Relaxed structures from a DFT study of an O vacancy near the interface of amorphous Al2O3 on amorphous InGaZnO4

They can include metastable forms and reference structures, such as a clean host or a free molecule. Learned potentials proposed many of the starting structures, and made any amorphous part.

A periodic cell (Al104Ga40In40O315Zn40, charge +2), relaxed in HSE06:
539
Lattice="11 11 0 -11 11 0 0 0 25.6374" pbc="T T T"
O -3.42 9.472 0.21
O 7.576 9.463 0.237
O 0.261 9.901 0.211
O 0.26 20.888 0.23
Ga -2.699 3.761 0.306
Ga -2.685 14.741 0.312
In 2.598 14.953 0.467
In 2.554 3.946 0.554
O -5.303 7.197 0.641
O 5.666 7.167 0.581
Zn -4.079 11.228 0.679
Zn 6.935 11.237 0.667
Zn -7.446 11.549 0.692
Zn 3.54 11.543 0.659
In -1.594 9.072 1.041
In -1.59 20.064 1.05
Ga -5.307 5.311 1.058
O -2.012 5.328 1.081
In -7.421 7.514 1.079
In 3.565 7.519 1.05
O 1.393 7.712 1.096
Ga -5.331 16.296 1.097
O -2.024 16.321 1.07
In -0.045 17.112 1.134
O 1.389 18.693 1.121
In -0.048 6.138 1.152
O -5.168 14.219 1.197
O 5.84 14.217 1.157
O 3.821 5.397 1.315
O 3.842 16.393 1.276
O -1.934 2.683 1.612
Zn -0.027 2.878 1.622
O -7.663 9.809 1.601
O 3.333 9.806 1.57
O 3.054 13.209 1.617
O -1.894 13.671 1.607
Zn 0.017 13.873 1.604
O 0.376 0.949 1.726
O 0.396 11.941 1.709
O -7.943 13.198 1.671
Zn -9.54 9.635 1.821
Zn 1.453 9.648 1.813
O 0.915 4.465 2.189
O 0.933 15.472 2.162
O -5.196 11.289 2.334
O 5.813 11.286 2.322
O -1.344 7.536 2.513
O -2.212 10.571 2.465
O 8.797 10.562 2.473
O -1.342 18.524 2.512
Ga -5.205 13.107 2.59
Ga 5.807 13.108 2.557
O -4.619 5.569 2.844
Zn -2.561 5.802 2.931
O -4.629 16.579 2.863
Zn -2.561 16.807 2.923
O -6.716 7.697 3.083
O 4.291 7.707 3.057
Ga -0.642 11.29 3.064
Ga 10.36 11.282 3.087
Ga 2.846 13.022 3.417
Zn -2.154 2.865 3.522
O 0.398 9.722 3.48
In -6.747 9.876 3.488
In 4.262 9.882 3.454
Ga -8.162 13.018 3.468
Zn -2.145 13.855 3.508
O 0.407 20.718 3.484
O 1.057 6.713 3.7
O 1.071 17.708 3.711
O -3.838 13.06 3.825
O 7.156 13.06 3.811
Ga -0.26 7.976 3.95
O -6.405 13.672 3.906
O 4.597 13.668 3.866
Ga -0.249 18.966 3.939
Ga 1.343 4.873 3.98
Zn -6.023 15.688 3.987
Zn 4.997 15.675 3.955
Ga 1.359 15.867 3.953
In -3.639 10.913 4.127
In 7.371 10.912 4.119
O 2.9 11.352 4.12
O -8.097 11.352 4.171
O -1.692 15.552 4.24
O -1.699 4.555 4.268
Zn 2.88 7.118 4.251
In -4.997 7.33 4.283
In 6.011 7.344 4.276
O 1.634 14.004 4.338
Zn 2.882 18.112 4.29
O 1.627 3.013 4.371
O -4.987 9.389 4.423
O 6.013 9.398 4.411
O -0.893 1.455 4.481
O -0.887 12.451 4.467
O 3.198 5.184 4.591
O 3.217 16.175 4.558
O -3.119 6.909 4.997
Zn -9.409 10.169 5.041
Zn 1.598 10.19 5.023
O -3.109 17.91 4.989
O -8.034 8.831 5.138
O 2.952 8.832 5.116
O -2.278 10.074 5.493
O 8.748 10.075 5.479
Ga -5.301 13.424 5.518
Ga 5.711 13.417 5.487
O -4.839 15.231 5.53
O 6.168 15.22 5.507
Zn 0.122 2.959 5.67
O -0.402 8.119 5.742
Zn 0.147 13.95 5.66
O -0.365 19.123 5.732
O 0.844 4.922 5.904
In -2.777 5.016 5.949
O 6.577 11.889 5.932
O 0.868 15.909 5.885
In -2.738 16.019 5.929
O -4.438 11.894 5.952
O -5.947 6.858 6.134
O 5.037 6.855 6.098
In 2.768 4.071 6.42
In 2.803 15.05 6.368
In -1.242 11.542 6.454
In 9.76 11.541 6.477
In -2.345 19.239 6.54
In -2.385 8.235 6.554
O 4.154 13.341 6.58
O -6.862 13.369 6.617
Zn 0.241 6.551 6.723
O -10.191 10.746 6.731
O 0.794 10.744 6.715
Zn 0.297 17.553 6.702
In -7.121 8.326 6.943
In 3.848 8.305 6.918
O -1.275 2.605 7.035
O -1.236 13.593 7.032
Zn -8.267 11.957 7.115
Zn 2.772 11.952 7.094
O 1.488 2.541 7.185
O 1.517 13.527 7.17
O -6.851 10.424 7.314
O 4.139 10.403 7.286
Zn -5.352 16.397 7.313
O -1.6 17.322 7.339
Zn -5.377 5.42 7.393
O -1.647 6.329 7.378
O 1.702 7.713 7.608
O 1.737 18.714 7.613
In -4.635 10.842 7.685
In 6.362 10.827 7.651
O -3.597 4.441 7.777
O -3.946 8.842 7.828
O 7.062 8.829 7.775
O -3.545 15.425 7.752
Ga 0.799 9.327 7.911
Ga 0.818 20.321 7.923
O 3.987 15.511 8.006
O 4.004 4.539 8.051
O -2.555 11.44 8.138
O 8.43 11.425 8.135
In -2.894 13.563 8.481
In 8.06 13.557 8.49
Ga -6.578 13.718 8.561
Ga 4.417 13.74 8.556
O -0.871 9.104 8.693
O -4.903 12.912 8.674
O 6.07 12.882 8.654
O -0.868 20.067 8.656
In 0.19 3.007 8.789
In 0.282 14.035 8.787
Zn -2.489 5.526 9.02
O 4.181 8.334 9.015
O -6.793 8.36 9.042
Zn -2.434 16.523 8.961
O -7.678 12.189 9.134
O 3.338 12.184 9.122
O 5.934 6.133 9.195
Ga 3.876 10.233 9.177
Ga -7.113 10.255 9.211
O -5.081 6.134 9.295
O 1.963 9.795 9.342
O -9.024 9.779 9.359
O -0.054 1.09 9.556
O -1.617 3.785 9.629
Zn 2.214 7.623 9.561
In 6.295 8.149 9.593
O -1.538 14.812 9.599
Zn 2.274 18.63 9.574
In -4.704 8.165 9.665
O -0.05 12.176 9.671
O -5.301 10.425 9.816
O 5.692 10.371 9.767
O 1.618 3.919 9.952
In -1.626 10.923 9.957
In 9.355 10.9 9.966
O 1.711 14.914 9.989
Zn 1.669 11.534 10.148
Ga -1.013 18.895 10.135
Ga 4.633 5.311 10.182
Ga -1.04 7.942 10.182
Zn -9.36 11.506 10.157
O -2.672 18.041 10.196
O -2.686 7.079 10.25
O 0.46 6.96 10.41
O 4.54 14.45 10.377
O -6.516 14.451 10.364
Ga 4.716 16.311 10.396
O 0.505 17.947 10.392
Zn 6.116 12.218 10.547
Zn -4.843 12.281 10.58
O -2.886 12.513 10.601
O 8.065 12.454 10.587
O 3.187 6.427 10.708
O 3.232 17.467 10.787
Ga 2.813 3.025 11.107
Ga 2.881 14.023 11.178
O -1.257 9.414 11.349
O -1.289 20.343 11.311
In 1.12 5.331 11.554
In -1.703 13.87 11.619
In 1.291 16.384 11.573
In -1.881 2.82 11.718
O -8.838 12.432 11.718
O 2.194 12.424 11.737
O 3.382 9.348 11.847
O 5.418 5.927 11.894
Ga 4.219 7.537 11.893
O 5.91 8.463 11.926
O -7.592 9.427 11.894
Zn -3.504 17.211 11.862
Zn -3.453 6.294 12.008
Ga -6.761 7.561 12.015
O -5.104 8.529 11.982
O -5.551 5.963 12.056
O -0.125 3.705 12.171
O 0.024 14.734 12.175
O 5.276 12.172 12.258
O -5.7 12.325 12.287
O -2.903 4.524 12.416
Zn 5.016 10.291 12.423
O -2.777 15.529 12.413
O 2.704 4.229 12.461
Zn -5.991 10.418 12.452
O 2.886 15.271 12.5
O -0.856 1.119 12.803
O -0.852 12.205 12.89
Ga 0.959 1.311 13.09
Ga -1.22 8.96 13.148
Ga 0.994 12.268 13.11
Ga -1.206 19.856 13.088
Zn 4.167 5.041 13.228
O -2.71 7.79 13.238
O -2.682 18.625 13.222
Ga 2.271 9.072 13.319
Ga -8.705 9.159 13.358
Zn 4.4 15.882 13.443
O 0.57 19.273 13.433
O 3.289 7.3 13.455
O 0.523 8.259 13.452
O 3.265 18.397 13.54
O 0.555 5.587 13.666
Ga 6.709 8.342 13.723
Ga 5.965 12.996 13.707
Ga -5.088 13.211 13.736
O 0.712 16.601 13.672
Ga -4.316 8.488 13.786
O 7.811 13.177 13.778
Al -0.043 3.981 13.917
O 1.548 10.723 13.926
Al 0.153 14.983 13.916
O -9.478 10.786 13.954
O -3.251 13.277 13.951
O -5.133 15.095 13.968
Al -3.254 4.065 14.08
O 6.261 10.071 14.08
O -4.738 10.246 14.097
O 5.878 14.791 14.055
Al -3.031 15.05 14.063
O 0.977 2.622 14.351
O 1.114 13.589 14.355
O 9.469 9.887 14.549
Al 0.579 6.956 14.677
O -1.495 9.953 14.658
Al 0.742 17.984 14.662
In 9.315 12.031 14.773
In -1.685 12.072 14.844
O -1.558 3.852 14.854
O -1.374 14.869 14.852
O -3.546 5.602 15.04
O 3.123 9.161 15.078
O -7.908 9.255 15.147
O 3.988 5.631 15.231
O 5.85 7.325 15.16
O -5.263 7.671 15.239
Al 3.581 7.427 15.299
Al -7.312 7.545 15.345
O -3.414 16.32 15.337
Al -5.287 16.361 15.325
O 4.179 16.722 15.344
O 5.393 12.378 15.397
O -5.727 12.533 15.362
O -0.723 18.243 15.609
O -0.839 7.219 15.662
Al 1.987 10.389 15.661
Al -9.071 10.458 15.69
Al 6.238 10.831 15.673
Al -4.823 11.02 15.681
O 1.922 6.76 15.755
O 3.174 14.394 15.846
O 2.035 17.772 15.802
O 3 3.387 15.877
Al -5.144 5.705 15.869
Al -1.17 19.976 16.018
Al 1.34 2.516 16.12
Al 2.395 5.032 16.111
Al -2.421 6.504 16.128
Al -1.154 8.963 16.118
Al 1.536 13.519 16.1
Al 2.579 16.056 16.12
Al -2.222 17.489 16.143
O 7.877 11.222 16.221
O -3.203 11.458 16.252
O -8.778 12.015 16.345
O 2.31 11.958 16.292
O 0.824 15.259 16.331
O -0.497 1.86 16.405
O 0.649 4.255 16.384
O -2.821 8.294 16.395
O 0.514 9.617 16.382
Al 4.684 13.719 16.419
O -2.791 19.174 16.37
O 0.433 20.693 16.408
O -0.417 12.887 16.469
Al -6.49 13.759 16.456
O -5.319 15.105 16.646
Al -1.183 3.555 16.677
O 5.577 9.587 16.719
Al -0.942 14.625 16.673
O -5.467 9.838 16.814
O 5.774 15.106 16.8
Al 6.502 8.006 16.89
Al -4.507 8.279 16.939
Al -3.661 15.503 17.117
O -2.117 5.101 17.214
O 8.059 13.737 17.23
O 4.019 7.586 17.263
O -6.984 7.716 17.314
O -1.851 16.152 17.274
O -4.324 6.446 17.358
O -2.939 13.958 17.407
O -4.11 17.238 17.578
Al -3.705 4.238 17.66
O 2.785 10.103 17.664
O -8.285 10.19 17.727
Al 4.248 9.242 17.816
Al 7.922 12.084 17.762
Al -3.099 12.261 17.827
O 2.556 5.201 17.877
Al -6.802 9.369 17.867
O 4.356 12.888 17.926
O 2.718 16.215 17.886
O -6.73 12.952 17.97
O 1.489 2.532 18.133
Al 1.035 9.532 18.09
Al 2.708 11.989 18.136
O 1.65 13.509 18.072
Al 0.98 20.591 18.111
Al -8.391 12.062 18.192
Al 2.797 17.898 18.343
Al 2.796 6.842 18.352
O -0.749 3.47 18.538
Al 1.089 4.31 18.505
O -0.791 9.074 18.532
O -0.531 14.489 18.511
O 1.429 7.908 18.608
O 6.493 11.46 18.612
Al -0.033 12.751 18.629
Al 1.33 15.266 18.558
O 1.429 18.969 18.573
O -0.797 20.034 18.623
O -4.288 8.534 18.727
O 6.761 8.482 18.668
O -4.504 11.61 18.683
O -1.639 11.825 18.729
Al -0.131 1.788 18.761
O 0.913 11.159 18.816
O 9.328 11.777 18.772
O 0.073 5.739 18.852
O -10.161 11.182 18.904
O 0.322 16.758 18.922
Al -3.815 6.813 19.141
Al -1.248 16.019 19.147
Al -1.571 5.035 19.221
Al -3.697 17.917 19.212
O -3.561 4.718 19.346
O -2.08 6.829 19.316
Al -0.317 7.416 19.263
Al -0.203 18.434 19.304
O -1.997 17.677 19.37
Al 5.144 12.451 19.478
Al -5.877 12.568 19.494
O 4.589 9.266 19.608
Al -1.508 10.302 19.626
O -6.448 9.407 19.655
Al 9.506 10.276 19.68
Al 6.398 9.943 19.756
Al -4.62 10.016 19.803
O 3.392 11.799 19.87
O -7.666 11.918 19.924
O 3.572 6.655 19.95
O 3.488 17.766 19.968
O 1.817 4.253 20.311
O 6.094 6.183 20.287
O 1.949 15.205 20.317
O -5.029 6.406 20.375
O 0.497 12.883 20.429
O -4.963 13.928 20.444
O 0.408 1.886 20.533
O 8.002 10.11 20.489
O -2.995 10.201 20.495
O 6.001 13.751 20.459
Al 4.9 7.682 20.739
Al 0.989 11.171 20.709
Al -6.137 7.788 20.76
O 2.057 9.72 20.83
Al -10.048 11.172 20.782
Al 6.16 15.61 20.79
O -8.932 9.752 20.881
Al 3.767 10.37 20.948
O 5.607 11.274 20.869
O -5.415 11.447 20.9
O -1.296 15.654 20.883
O -1.246 4.704 20.95
Al 2.872 5.462 21.039
O 0.07 7.469 20.99
Al -7.259 10.495 20.961
Al 2.983 16.464 21.043
O 0.12 18.456 21.029
O -0.55 10.358 21.061
Al -5.08 15.602 21.099
O -0.575 21.345 21.131
O 6.296 8.621 21.395
Al 1.329 13.988 21.446
Al 1.276 3.025 21.471
O -4.807 8.845 21.457
O 4.404 15.55 21.625
O 4.242 4.55 21.74
Al 0.027 5.786 21.808
Al 1.621 8.177 21.758
Al 6.618 12.622 21.818
Al -4.4 12.694 21.845
Al 0.072 16.756 21.81
Al 1.687 19.155 21.799
O -7.38 8.242 22.027
O 3.665 8.283 21.955
O 1.811 6.324 22.128
Al 7.597 9.572 22.122
Al -3.399 9.653 22.128
O 1.841 17.247 22.139
O -3.821 4.835 22.311
O 8.268 13.325 22.259
O -2.744 13.356 22.254
Al -2.139 4.191 22.399
Al -2.135 15.196 22.392
O -3.839 15.839 22.382
O 1.007 11.444 22.517
O -8.371 13.429 22.533
O 2.693 13.447 22.499
O 0.457 4.023 22.642
O -10.017 11.406 22.588
O 0.418 14.971 22.583
O 3.871 10.918 22.739
O -7.129 10.947 22.764
Al -0.399 10.242 22.855
Al 4.162 14.339 22.898
Al -0.407 21.202 22.912
O -1.946 9.088 22.978
O -4.01 11.133 23.014
O 6.988 11.056 22.98
Al -6.951 14.326 23.011
O -1.243 16.916 23.036
O -1.947 20.043 23
O -1.233 5.947 23.084
O 5.607 13.338 23.119
O -5.415 13.456 23.123
O 0.751 8.85 23.258
Al -8.553 11.818 23.335
Al 2.473 11.835 23.289
O 0.758 19.811 23.286
O 5.06 6.459 23.48
O -5.963 6.442 23.597
Al -6.846 7.905 23.649
Al 4.16 7.921 23.597
Al -4.416 5.759 23.71
Al -5.647 10.829 23.74
Al 5.353 10.843 23.722
Al -1.726 7.472 23.753
Al -4.415 16.772 23.785
Al -1.711 18.434 23.763
Al -2.302 12.724 23.87
Al 8.72 12.729 23.879
O -1.679 3.541 24.195
O -3.421 7.171 24.181
O -5.634 9.13 24.246
O 5.383 9.124 24.21
O -1.009 11.531 24.157
O 9.98 11.51 24.204
O -1.68 14.541 24.193
O -3.401 18.155 24.23
Al 0.108 3.928 24.332
Al 0.113 14.898 24.297
O 2.836 8.034 24.725
O -6.969 14.451 24.749
O 4.08 14.469 24.661
O 2.837 19.043 24.774
O 2.144 11.511 24.944
Al 1.042 8.388 24.992
O -8.858 11.516 24.995
Al 5.717 13.624 25.017
Al -5.285 13.656 25.048
Al 1.048 19.37 25.02
O -4.292 4.62 25.104
O -4.33 15.604 25.136
O 1.002 5.123 25.232
O -0.734 7.66 25.215
Al -4.44 8.221 25.19
Al 6.561 8.233 25.193
O -5.8 11.82 25.218
O 5.198 11.796 25.22
O 7.504 12.95 25.169
O -3.498 12.974 25.18
O 1.001 16.108 25.186
O -0.725 18.63 25.222
O 0.566 2.557 25.332
O 0.581 13.546 25.306
Al 0.427 0.728 25.505
Al 0.438 11.726 25.475
